Relaxed structures: amorphous SiO2/HfO2 with an oxide layer of 50% B and 50% Ga

Each slab has the added oxide between SiO2 below and HfO2 above. Learned potentials melted, quenched and relaxed it. DFT then relaxed only its middle, for up to 12 steps.

A slab (B4Ga4Hf24O108Si24), relaxed in r2SCAN:
164
Lattice="10.5 0 0 0 10.5 0 0 0 29" pbc="T T F"
O 7.371 4.934 5.5
O 4.651 5.591 5.471
O 1.428 1.684 5.747
O 9.384 2.866 5.741
O 2.756 3.813 5.708
O 6.246 7.569 5.686
O 9.777 0.232 6.011
Si 6.162 5.963 5.989
O 4.251 1.66 6.173
Si 10.389 1.69 6.315
Si 8.045 3.649 6.328
Si 3.29 5.213 6.29
O 2.093 6.323 6.302
O 6.211 10.37 6.312
Si 2.782 2.344 6.396
O 6.855 2.518 6.351
O 8.3 8.687 6.46
O 0.492 8.458 6.649
Si 6.706 8.83 6.632
Si 5.757 1.38 6.787
Si 9.676 9.382 6.895
Si 1.117 7.121 7.341
O 6.214 5.723 7.594
O 8.59 4.231 7.768
O 3.717 4.89 7.82
O 10.267 6.33 7.827
O 10.495 1.789 7.947
O 2.528 2.356 8.014
O 6.161 8.542 8.129
O 5.701 1.542 8.399
O 9.468 9.701 8.466
O 0.676 4.146 8.632
Si 9.78 4.975 8.593
Si 5.046 5.304 8.626
O 2.06 7.514 8.612
Si 1.121 2.605 8.788
O 5.379 4.008 9.52
O 4.698 6.654 9.451
Si 5.401 8.103 9.472
Si 5.63 2.436 9.764
O 4.409 9.361 9.797
Si 9.805 9.452 10
O 9.328 5.138 10.134
O 10.34 7.931 10.08
Si 1.42 7.492 10.191
O 1.454 2.3 10.312
O 4.475 1.572 10.515
O 6.464 7.898 10.695
O 0.365 10.419 10.672
O 6.899 2.519 10.826
O 1.244 5.989 10.822
O 8.444 9.653 10.84
Si 4.598 0.018 10.906
O 2.099 8.412 11.296
Si 10.395 5.276 11.375
Si 7.154 9.094 11.538
O 6.056 10.283 11.573
Si 1.519 2.731 11.881
O 0.345 3.867 12.025
O 3.573 10.329 12.151
O 2.971 3.312 12.308
Si 7.18 2.683 12.405
Hf 1.273 9.984 12.378
O 9.535 6.037 12.555
O 1.222 1.431 12.772
O 8.014 3.971 12.88
O 7.423 8.439 13.015
O 7.629 1.263 13.107
O 5.759 2.648 13.362
O 5.154 5.481 13.395
O 10.302 9.255 13.449
Ga 6.062 7.038 13.514
O 4.698 8.207 13.463
Si 4.1 9.667 13.583
Si 8.714 5.219 13.699
Hf 4.042 3.966 13.817
O 5.156 0.195 14.213
Si 6.347 1.258 14.181
Ga 8.828 8.892 14.286
O 2.624 9.706 14.262
O 2.341 4.993 14.36
O 7.529 6.188 14.42
B 1.92 6.093 14.781
O 9.752 4.953 14.901
O 1.576 7.208 15.212
O 6.961 1.329 15.604
O 4.143 3.243 15.684
O 7.996 8.798 15.791
O 7.838 4.02 15.944
Hf 2.178 9.075 16.12
B 9.264 4.527 16.186
Ga 7.124 5.719 16.338
O 3.985 8.389 16.552
O 0.241 9.046 16.629
O 9.994 3.45 16.776
Hf 7.894 2.31 17.074
O 2.428 0.158 17.233
O 8.999 5.646 17.164
O 6.562 7.204 17.215
O 5.697 4.956 17.445
O 8.672 0.393 17.455
Hf 4.327 3.518 17.601
B 0.257 8.265 17.712
B 4.618 8.456 17.726
O 2.373 4.573 17.765
Hf 7.683 8.942 17.754
O 6.047 2.222 17.926
O 5.611 9.462 17.953
Ga 0.694 3.757 18.113
O 1.454 7.638 18.094
O 9.583 8.068 18.404
O 4.236 7.517 18.724
O 0.762 2.142 18.922
O 3.812 2.079 18.948
O 8.579 2.61 18.918
Hf 2.256 0.729 19.083
Hf 2.456 6.149 19.083
Hf 5.894 6.238 19.087
Hf 5.54 0.692 19.172
Hf 9.454 0.931 19.223
Hf 9.022 6.21 19.173
O 0.47 5.182 19.449
O 7.464 7.554 19.428
O 4.124 5.044 19.596
O 7.485 5.014 19.63
O 7.488 10.355 19.597
O 3.917 10.142 19.72
O 0.569 10.167 19.665
O 2.262 0.889 21.284
O 5.756 0.887 21.278
O 9.265 0.891 21.276
O 2.262 6.138 21.281
O 5.76 6.138 21.281
O 9.263 6.141 21.278
O 2.26 3.616 21.474
O 5.757 3.617 21.47
O 9.259 3.619 21.471
O 2.263 8.864 21.472
O 5.758 8.867 21.476
O 9.262 8.87 21.472
Hf 0.509 4.735 21.764
Hf 4.009 4.736 21.765
Hf 7.509 4.736 21.764
Hf 0.513 9.987 21.765
Hf 4.01 9.985 21.77
Hf 7.51 9.984 21.763
Hf 9.259 2.149 22.859
Hf 2.26 2.151 22.866
Hf 5.758 2.15 22.859
Hf 2.26 7.4 22.864
Hf 5.76 7.399 22.864
Hf 9.261 7.402 22.86
O 0.51 0.861 23.236
O 4.011 0.862 23.238
O 7.511 0.861 23.229
O 0.51 6.112 23.232
O 4.009 6.111 23.236
O 7.511 6.111 23.233
O 0.507 3.302 23.29
O 4.01 3.303 23.292
O 7.507 3.3 23.285
O 0.51 8.554 23.29
O 4.008 8.552 23.296
O 7.51 8.552 23.289

A slab (B4Ga4Hf24O108Si24), relaxed in r2SCAN:
164
Lattice="10.5 0 0 0 10.5 0 0 0 29" pbc="T T F"
O 0.847 8.879 5.331
O 0.932 1.259 5.547
O 0.265 6.257 5.658
O 2.784 7.264 5.673
Si 1.23 7.497 6.101
Si 0.783 10.255 6.182
O 1.045 3.868 6.252
O 8.918 4.305 6.32
O 5.348 8.243 6.283
O 4.71 5.647 6.411
Si 4.135 7.156 6.53
Si 10.377 4.962 6.565
Si 1.398 2.364 6.676
O 9.794 10.191 6.778
O 8.168 1.87 6.902
O 2.973 2.084 6.977
O 4.761 0.127 7.067
O 6.418 3.913 7.098
O 2.071 10.156 7.2
Si 7.937 3.423 7.275
O 7.31 9.97 7.283
Si 5.804 9.42 7.351
Si 8.584 0.428 7.525
Si 3.33 0.616 7.607
Si 5.347 4.935 7.727
O 1.03 7.616 7.731
O 0.608 2.029 8.057
O 10.328 5.417 8.127
O 3.703 7.353 8.089
O 4.253 4.157 8.636
O 5.888 6.121 8.749
O 8.192 3.64 8.848
Si 0.256 6.779 8.896
O 5.713 8.797 8.855
O 9.165 0.664 9.047
Si 4.938 7.411 9.145
O 3.46 0.611 9.214
Si 10.487 1.518 9.444
O 9.644 7.604 9.778
O 1.479 6.565 9.99
Si 3.957 3.782 10.205
O 1.083 0.686 10.286
O 10.077 2.814 10.274
Si 8.589 3.405 10.378
Si 2.64 1.022 10.51
O 4.127 7.393 10.535
O 2.89 2.611 10.57
O 5.36 3.439 10.904
Si 2.795 6.512 10.924
O 3.301 5.005 10.965
O 7.612 2.365 11.179
O 8.618 4.811 11.168
Si 9.46 8.024 11.386
O 3.225 0.171 11.761
O 7.87 8.177 11.8
O 10.225 9.35 11.892
Si 6.243 2.667 12.003
O 10.036 6.759 12.229
Si 9.524 5.261 12.447
O 2.499 6.919 12.445
O 5.59 9.355 12.361
O 5.36 1.437 12.594
O 10.303 1.897 12.616
O 0.264 4.244 12.586
Si 4.559 0.046 12.662
Ga 9.663 0.247 12.919
Si 7.134 9.15 12.885
O 7.863 0.078 13.007
B 0.338 2.999 13.17
O 6.559 3.585 13.283
O 8.597 5.22 13.779
Si 2.724 6.926 14.018
O 3.939 10.234 14.192
O 0.885 2.949 14.44
Si 7.53 4.184 14.422
O 2.183 8.464 14.382
O 7.075 8.523 14.41
O 4.251 6.869 14.594
O 1.87 5.773 14.741
B 2.82 9.604 14.703
O 10.052 0.336 14.833
O 8.371 3.016 15.154
O 6.588 5.011 15.448
Hf 10.097 2.285 15.736
O 2.338 10.22 15.841
O 10.15 7.743 15.952
Ga 7.071 9.266 16.035
Hf 5.35 6.312 16.12
Ga 1.907 4.974 16.33
Hf 0.218 9.652 16.273
Ga 3.974 0.339 16.606
B 10.001 6.747 16.82
O 5.795 10.463 16.803
O 0.993 3.499 16.992
O 6.036 7.971 17.003
O 3.597 5.665 17.081
O 8.65 9.595 17.07
O 0.359 1.019 17.163
O 3.665 2.003 17.211
O 0.675 6.109 17.281
O 8.867 6.319 17.489
O 9.072 2.603 17.872
O 3.67 9.505 18.003
O 5.99 5.553 18.265
O 6.039 2.87 18.406
O 0.572 9.303 18.361
Hf 0.537 2.357 18.657
Hf 5.741 9.381 18.709
B 6.088 4.216 18.935
O 7.319 0.242 19.149
Hf 3.958 2.299 19.074
Hf 3.859 6.026 19.095
Hf 9.02 9.485 19.076
O 2.305 4.599 19.179
Hf 7.945 6.245 19.221
O 2.104 1.145 19.328
Hf 7.847 2.221 19.279
Hf 0.791 5.884 19.275
O 7.371 8.155 19.27
O 2.22 7.352 19.398
Hf 2.292 9.498 19.359
O 4.793 0.623 19.718
O 9.804 0.855 19.736
O 4.777 4.226 19.739
O 10.182 4.224 19.728
O 7.311 4.294 19.699
O 9.82 7.445 19.732
O 4.797 7.764 19.718
O 3.409 2.466 21.343
O 8.656 2.464 21.339
O 3.404 5.957 21.345
O 8.653 5.957 21.346
O 3.407 9.456 21.346
O 8.656 9.454 21.344
O 0.682 2.46 21.539
O 5.933 2.459 21.535
O 0.679 5.959 21.548
O 5.93 5.958 21.542
O 0.681 9.456 21.542
O 5.931 9.457 21.539
Hf 4.819 0.709 21.828
Hf 10.07 0.709 21.826
Hf 4.816 4.208 21.827
Hf 10.066 4.208 21.832
Hf 4.816 7.706 21.829
Hf 10.067 7.708 21.835
Hf 2.154 2.459 22.927
Hf 7.404 2.459 22.923
Hf 2.153 5.957 22.931
Hf 7.402 5.957 22.93
Hf 2.152 9.457 22.93
Hf 7.402 9.457 22.927
O 3.447 0.71 23.298
O 8.695 0.711 23.293
O 3.445 4.208 23.301
O 8.695 4.207 23.303
O 3.444 7.707 23.3
O 8.694 7.708 23.305
O 1.007 0.709 23.353
O 6.256 0.71 23.352
O 1.004 4.207 23.358
O 6.254 4.207 23.352
O 1.004 7.71 23.362
O 6.254 7.709 23.355
